Relaxed structures from a DFT study of the fcc Cu(111) / 7.5 N atoms per nm² / fcc Cu(111) junction

They can include metastable forms and reference structures, such as a clean host or a free molecule. Learned potentials proposed many of the starting structures, and made any amorphous part.

One of the parted halves (Cu60N3), relaxed in r2SCAN with the first 24 atoms held:
63
Lattice="8.7588 0 0 -4.3794 7.5854 0 0 0 33" pbc="T T F"
Cu 2.923 0.002 23.489
Cu 7.302 0.002 23.489
Cu 0.733 1.267 23.489
Cu 5.112 1.267 23.489
Cu -1.457 2.531 23.489
Cu 2.923 2.531 23.489
Cu 0.733 3.795 23.489
Cu 5.112 3.795 23.489
Cu -1.457 5.059 23.489
Cu 2.923 5.059 23.489
Cu -3.647 6.324 23.489
Cu 0.733 6.324 23.489
Cu 0.003 0.002 25.554
Cu 4.382 0.002 25.554
Cu 2.193 1.267 25.554
Cu 6.572 1.267 25.554
Cu 0.003 2.531 25.554
Cu 4.382 2.531 25.554
Cu -2.187 3.795 25.554
Cu 2.193 3.795 25.554
Cu 0.003 5.059 25.554
Cu 4.382 5.059 25.554
Cu -2.187 6.324 25.554
Cu 2.193 6.324 25.554
N 7.138 1.346 16.437
N 1.971 1.737 16.367
Cu 0.245 1.105 16.558
Cu 1.169 3.341 16.887
Cu -1.27 3.054 17.051
Cu 2.653 0.204 17.222
Cu 5.42 1.413 17.242
N -0.078 4.615 17.218
Cu -1.702 5.429 17.241
Cu 3.323 2.523 17.325
Cu 0.619 6.388 17.251
Cu 5.193 3.937 17.399
Cu 2.933 4.975 17.401
Cu 4.957 6.377 17.37
Cu 2.796 7.349 17.35
Cu 4.375 0.048 19.261
Cu 0.017 4.984 19.267
Cu 0.001 0.032 19.388
Cu 2.203 1.288 19.41
Cu 6.61 1.267 19.421
Cu 0.023 2.499 19.357
Cu 4.457 2.54 19.414
Cu 2.218 3.747 19.386
Cu -2.162 3.797 19.405
Cu 4.379 5.078 19.419
Cu 2.17 6.297 19.41
Cu -2.198 6.377 19.388
Cu 1.476 0.003 21.44
Cu 5.835 0.004 21.425
Cu -0.712 1.273 21.44
Cu 3.672 1.255 21.429
Cu 1.472 2.532 21.437
Cu -0.711 3.803 21.416
Cu 3.659 3.795 21.445
Cu -2.904 5.068 21.438
Cu 1.456 5.05 21.415
Cu -0.699 6.316 21.377
Cu 3.651 6.33 21.447
Cu 5.86 2.537 21.456

One of the parted halves (Cu72N5), relaxed in r2SCAN with the first 24 atoms held:
77
Lattice="8.7588 0 0 -4.3794 7.5854 0 0 0 33" pbc="T T F"
Cu 2.92 0 6.5
Cu 7.299 0 6.5
Cu 0.73 1.264 6.5
Cu 5.109 1.264 6.5
Cu -1.46 2.528 6.5
Cu 2.92 2.528 6.5
Cu 0.73 3.793 6.5
Cu 5.109 3.793 6.5
Cu -1.46 5.057 6.5
Cu 2.92 5.057 6.5
Cu -3.65 6.321 6.5
Cu 0.73 6.321 6.5
Cu 1.46 0 8.564
Cu 5.839 0 8.564
Cu -0.73 1.264 8.564
Cu 3.65 1.264 8.564
Cu 1.46 2.528 8.564
Cu 5.839 2.528 8.564
Cu -0.73 3.793 8.564
Cu 3.65 3.793 8.564
Cu -2.92 5.057 8.564
Cu 1.46 5.057 8.564
Cu -0.73 6.321 8.564
Cu 3.65 6.321 8.564
Cu 0 0 10.637
Cu 4.372 0.002 10.647
Cu 2.193 1.261 10.629
Cu 6.564 1.257 10.632
Cu 0.005 2.515 10.613
Cu 4.393 2.522 10.625
Cu -2.182 3.789 10.612
Cu 2.207 3.788 10.606
Cu 0.013 5.066 10.599
Cu 4.393 5.065 10.622
Cu -2.185 6.333 10.632
Cu 2.194 6.325 10.615
Cu 0.736 3.786 12.623
Cu -1.436 5.053 12.636
Cu 2.898 0.02 12.745
Cu 7.303 0.002 12.712
Cu 0.745 1.247 12.733
Cu 5.112 1.237 12.739
Cu 2.958 2.515 12.671
Cu 7.307 2.509 12.667
Cu 5.125 3.798 12.663
Cu 2.926 5.056 12.659
Cu -3.624 6.346 12.715
Cu 0.752 6.339 12.698
Cu 1.534 2.569 14.636
Cu 5.811 2.543 14.718
Cu -0.775 3.76 14.677
Cu 3.7 3.784 14.717
Cu -2.882 5.049 14.703
Cu 1.388 5.045 14.658
Cu -0.781 6.285 14.667
Cu 3.665 6.303 14.688
Cu -0.714 1.313 14.766
Cu 5.91 0.029 14.903
Cu 3.681 1.233 14.852
Cu 1.467 0.013 15.041
N 1.515 3.858 16.338
Cu 4.457 5.102 16.643
Cu 7.136 2.618 16.772
Cu 0.024 6.894 16.786
Cu 0.846 2.047 16.853
Cu 2.124 5.604 16.906
N 1.958 7.461 16.895
Cu 3.81 7.581 16.967
N 1.303 0.201 17.073
Cu -0.125 4.439 17.06
Cu -2.242 6.088 17.219
Cu 3.031 3.268 17.28
Cu 2.86 0.95 17.849
Cu 5.388 1.194 17.765
N -1.8 4.376 17.763
Cu 5.395 3.565 18.238
N 4.079 2.283 18.447

One of the parted halves (Cu48), relaxed in r2SCAN with the first 24 atoms held:
48
Lattice="8.7588 0 0 -4.3794 7.5854 0 0 0 33" pbc="T T F"
Cu 2.923 0.002 23.489
Cu 7.302 0.002 23.489
Cu 0.733 1.267 23.489
Cu 5.112 1.267 23.489
Cu -1.457 2.531 23.489
Cu 2.923 2.531 23.489
Cu 0.733 3.795 23.489
Cu 5.112 3.795 23.489
Cu -1.457 5.059 23.489
Cu 2.923 5.059 23.489
Cu -3.647 6.324 23.489
Cu 0.733 6.324 23.489
Cu 0.003 0.002 25.554
Cu 4.382 0.002 25.554
Cu 2.193 1.267 25.554
Cu 6.572 1.267 25.554
Cu 0.003 2.531 25.554
Cu 4.382 2.531 25.554
Cu -2.187 3.795 25.554
Cu 2.193 3.795 25.554
Cu 0.003 5.059 25.554
Cu 4.382 5.059 25.554
Cu -2.187 6.324 25.554
Cu 2.193 6.324 25.554
Cu 0.017 0.003 19.404
Cu 4.397 0.003 19.402
Cu 2.207 1.267 19.403
Cu 6.587 1.268 19.404
Cu 0.017 2.533 19.404
Cu 4.397 2.531 19.403
Cu -2.172 3.796 19.405
Cu 2.208 3.796 19.403
Cu 0.018 5.061 19.404
Cu 4.398 5.06 19.404
Cu -2.172 6.325 19.404
Cu 2.208 6.324 19.403
Cu 1.47 0.003 21.44
Cu 5.85 0.003 21.439
Cu -0.719 1.268 21.44
Cu 3.661 1.267 21.439
Cu 1.472 2.532 21.44
Cu 5.851 2.531 21.44
Cu -0.718 3.796 21.44
Cu 3.661 3.795 21.44
Cu -2.908 5.06 21.44
Cu 1.471 5.06 21.44
Cu -0.719 6.325 21.439
Cu 3.661 6.324 21.44

One of the parted halves (Cu63), relaxed in r2SCAN with the first 24 atoms held:
63
Lattice="8.7588 0 0 -4.3794 7.5854 0 0 0 33" pbc="T T F"
Cu 2.92 0 6.5
Cu 7.299 0 6.5
Cu 0.73 1.264 6.5
Cu 5.109 1.264 6.5
Cu -1.46 2.528 6.5
Cu 2.92 2.528 6.5
Cu 0.73 3.793 6.5
Cu 5.109 3.793 6.5
Cu -1.46 5.057 6.5
Cu 2.92 5.057 6.5
Cu -3.65 6.321 6.5
Cu 0.73 6.321 6.5
Cu 1.46 0 8.564
Cu 5.839 0 8.564
Cu -0.73 1.264 8.564
Cu 3.65 1.264 8.564
Cu 1.46 2.528 8.564
Cu 5.839 2.528 8.564
Cu -0.73 3.793 8.564
Cu 3.65 3.793 8.564
Cu -2.92 5.057 8.564
Cu 1.46 5.057 8.564
Cu -0.73 6.321 8.564
Cu 3.65 6.321 8.564
Cu 8.756 0.002 10.623
Cu 2.19 1.264 10.623
Cu 6.569 1.261 10.623
Cu 0.004 2.528 10.622
Cu 4.379 2.527 10.623
Cu -2.187 3.791 10.604
Cu 2.194 3.792 10.623
Cu 0.004 5.055 10.623
Cu 4.38 5.056 10.623
Cu -2.19 6.321 10.623
Cu 2.19 6.32 10.623
Cu -0.002 7.581 10.622
Cu 2.924 0 12.691
Cu 0.735 1.261 12.69
Cu 5.109 1.254 12.678
Cu -1.457 2.531 12.671
Cu 2.924 2.526 12.687
Cu 0.743 3.79 12.677
Cu 5.122 3.791 12.669
Cu -1.456 5.049 12.671
Cu 2.925 5.057 12.686
Cu -3.649 6.328 12.678
Cu 0.736 6.319 12.689
Cu 2.923 7.581 12.691
Cu 8.044 1.229 14.741
Cu 1.456 2.516 14.747
Cu 5.813 2.482 14.703
Cu -0.681 3.789 14.707
Cu 3.612 3.791 14.732
Cu 1.456 5.063 14.745
Cu 5.811 5.097 14.703
Cu -0.715 6.35 14.739
Cu 3.641 1.269 14.753
Cu 3.64 6.312 14.753
Cu -2.911 7.584 14.756
Cu 1.467 7.58 14.755
Cu 7.266 2.568 16.607
Cu 5.151 3.787 16.603
Cu -1.496 5.013 16.605

One of the parted halves (Cu57N5), relaxed in r2SCAN with the first 24 atoms held:
62
Lattice="8.7588 0 0 -4.3794 7.5854 0 0 0 33" pbc="T T F"
Cu 2.923 0.002 23.489
Cu 7.302 0.002 23.489
Cu 0.733 1.267 23.489
Cu 5.112 1.267 23.489
Cu -1.457 2.531 23.489
Cu 2.923 2.531 23.489
Cu 0.733 3.795 23.489
Cu 5.112 3.795 23.489
Cu -1.457 5.059 23.489
Cu 2.923 5.059 23.489
Cu -3.647 6.324 23.489
Cu 0.733 6.324 23.489
Cu 0.003 0.002 25.554
Cu 4.382 0.002 25.554
Cu 2.193 1.267 25.554
Cu 6.572 1.267 25.554
Cu 0.003 2.531 25.554
Cu 4.382 2.531 25.554
Cu -2.187 3.795 25.554
Cu 2.193 3.795 25.554
Cu 0.003 5.059 25.554
Cu 4.382 5.059 25.554
Cu -2.187 6.324 25.554
Cu 2.193 6.324 25.554
N 1.395 1.267 16.55
N -1.767 3.093 16.559
N 2.612 7.026 16.559
Cu 0.003 0.028 16.77
Cu 6.625 1.267 16.784
Cu 0.003 2.506 16.768
Cu 2.504 0.01 17.272
Cu 2.504 2.524 17.272
Cu 5.346 3.427 17.275
Cu -1.234 4.682 17.278
Cu 3.144 5.436 17.278
Cu 0.966 6.692 17.274
N 3.664 3.794 17.967
N -0.716 6.325 17.966
Cu 6.57 1.267 19.324
Cu 0.021 2.543 19.318
Cu -4.358 7.577 19.319
Cu 4.37 0.036 19.377
Cu 2.155 1.267 19.419
Cu 4.37 2.498 19.378
Cu -2.15 3.753 19.421
Cu 2.188 3.834 19.376
Cu 0.057 5.066 19.378
Cu 4.437 5.054 19.378
Cu -2.192 6.285 19.376
Cu 2.229 6.367 19.421
Cu 5.849 0.014 21.429
Cu -0.718 1.267 21.386
Cu 3.662 1.267 21.434
Cu 1.461 2.538 21.426
Cu 5.849 2.519 21.429
Cu -0.708 3.79 21.428
Cu -2.909 5.06 21.435
Cu 1.471 5.059 21.435
Cu 3.672 6.329 21.428
Cu -2.918 7.581 21.426
Cu 3.661 3.795 21.461
Cu -0.719 6.324 21.461

One of the parted halves (Cu62), relaxed in r2SCAN with the first 24 atoms held:
62
Lattice="8.7588 0 0 -4.3794 7.5854 0 0 0 33" pbc="T T F"
Cu 2.92 0 6.5
Cu 7.299 0 6.5
Cu 0.73 1.264 6.5
Cu 5.109 1.264 6.5
Cu -1.46 2.528 6.5
Cu 2.92 2.528 6.5
Cu 0.73 3.793 6.5
Cu 5.109 3.793 6.5
Cu -1.46 5.057 6.5
Cu 2.92 5.057 6.5
Cu -3.65 6.321 6.5
Cu 0.73 6.321 6.5
Cu 1.46 0 8.564
Cu 5.839 0 8.564
Cu -0.73 1.264 8.564
Cu 3.65 1.264 8.564
Cu 1.46 2.528 8.564
Cu 5.839 2.528 8.564
Cu -0.73 3.793 8.564
Cu 3.65 3.793 8.564
Cu -2.92 5.057 8.564
Cu 1.46 5.057 8.564
Cu -0.73 6.321 8.564
Cu 3.65 6.321 8.564
Cu 0.006 0.002 10.622
Cu 4.386 0 10.628
Cu 2.195 1.264 10.626
Cu 6.575 1.266 10.625
Cu 0.006 2.53 10.623
Cu 4.386 2.529 10.628
Cu -2.184 3.791 10.618
Cu 2.199 3.794 10.626
Cu 0.009 5.059 10.622
Cu 4.384 5.055 10.617
Cu -2.181 6.324 10.608
Cu 2.197 6.322 10.627
Cu 7.317 0.003 12.682
Cu 0.742 1.267 12.687
Cu 5.127 1.268 12.689
Cu -1.443 2.528 12.692
Cu 2.933 2.531 12.686
Cu 0.744 3.797 12.678
Cu 5.125 3.793 12.682
Cu -1.448 5.062 12.665
Cu 2.934 5.061 12.692
Cu -3.631 6.322 12.663
Cu 0.742 6.322 12.691
Cu -1.448 7.58 12.69
Cu 1.482 0.035 14.732
Cu 5.85 0.01 14.727
Cu 3.671 1.281 14.726
Cu 1.477 2.536 14.729
Cu -0.698 3.765 14.728
Cu 3.65 3.796 14.742
Cu 5.829 5.031 14.698
Cu 3.631 6.327 14.735
Cu -0.711 1.25 14.76
Cu 5.861 2.525 14.751
Cu 1.455 5.059 14.751
Cu -0.705 6.34 14.751
Cu -1.514 5.036 16.588
Cu -3.582 6.312 16.584

One of the parted halves (Cu58N5), relaxed in r2SCAN with the first 24 atoms held:
63
Lattice="8.7588 0 0 -4.3794 7.5854 0 0 0 33" pbc="T T F"
Cu 2.923 0.002 23.489
Cu 7.302 0.002 23.489
Cu 0.733 1.267 23.489
Cu 5.112 1.267 23.489
Cu -1.457 2.531 23.489
Cu 2.923 2.531 23.489
Cu 0.733 3.795 23.489
Cu 5.112 3.795 23.489
Cu -1.457 5.059 23.489
Cu 2.923 5.059 23.489
Cu -3.647 6.324 23.489
Cu 0.733 6.324 23.489
Cu 0.003 0.002 25.554
Cu 4.382 0.002 25.554
Cu 2.193 1.267 25.554
Cu 6.572 1.267 25.554
Cu 0.003 2.531 25.554
Cu 4.382 2.531 25.554
Cu -2.187 3.795 25.554
Cu 2.193 3.795 25.554
Cu 0.003 5.059 25.554
Cu 4.382 5.059 25.554
Cu -2.187 6.324 25.554
Cu 2.193 6.324 25.554
Cu 3.364 2.53 16.197
N 3.719 0.699 16.309
N 3.72 4.361 16.307
Cu 2.075 0.349 16.989
Cu 2.076 4.712 16.987
Cu 4.17 5.993 16.994
Cu -0.211 6.653 16.998
N 0.339 0.072 17.331
Cu 5.189 1.287 17.263
Cu 5.189 3.773 17.262
N 0.341 4.988 17.333
Cu 7.805 1.297 17.359
Cu 1.232 2.531 17.436
Cu -0.954 3.765 17.36
N 6.493 2.531 17.828
Cu 0.062 5.075 19.28
Cu -2.144 6.324 19.289
Cu 2.235 6.323 19.289
Cu -4.317 7.572 19.279
Cu 4.392 0.002 19.359
Cu 2.226 1.27 19.389
Cu 4.337 2.531 19.402
Cu 2.226 3.792 19.389
Cu 4.392 5.059 19.358
Cu 6.542 1.25 19.471
Cu 0.011 2.53 19.511
Cu 6.542 3.811 19.471
Cu 3.67 1.254 21.433
Cu 3.671 3.808 21.433
Cu -2.91 5.083 21.423
Cu 1.469 5.07 21.409
Cu -0.726 6.314 21.391
Cu 3.653 6.333 21.391
Cu -2.91 7.576 21.409
Cu 1.47 7.564 21.423
Cu -0.714 1.241 21.457
Cu 1.486 2.531 21.45
Cu 5.851 2.531 21.478
Cu -0.714 3.821 21.457
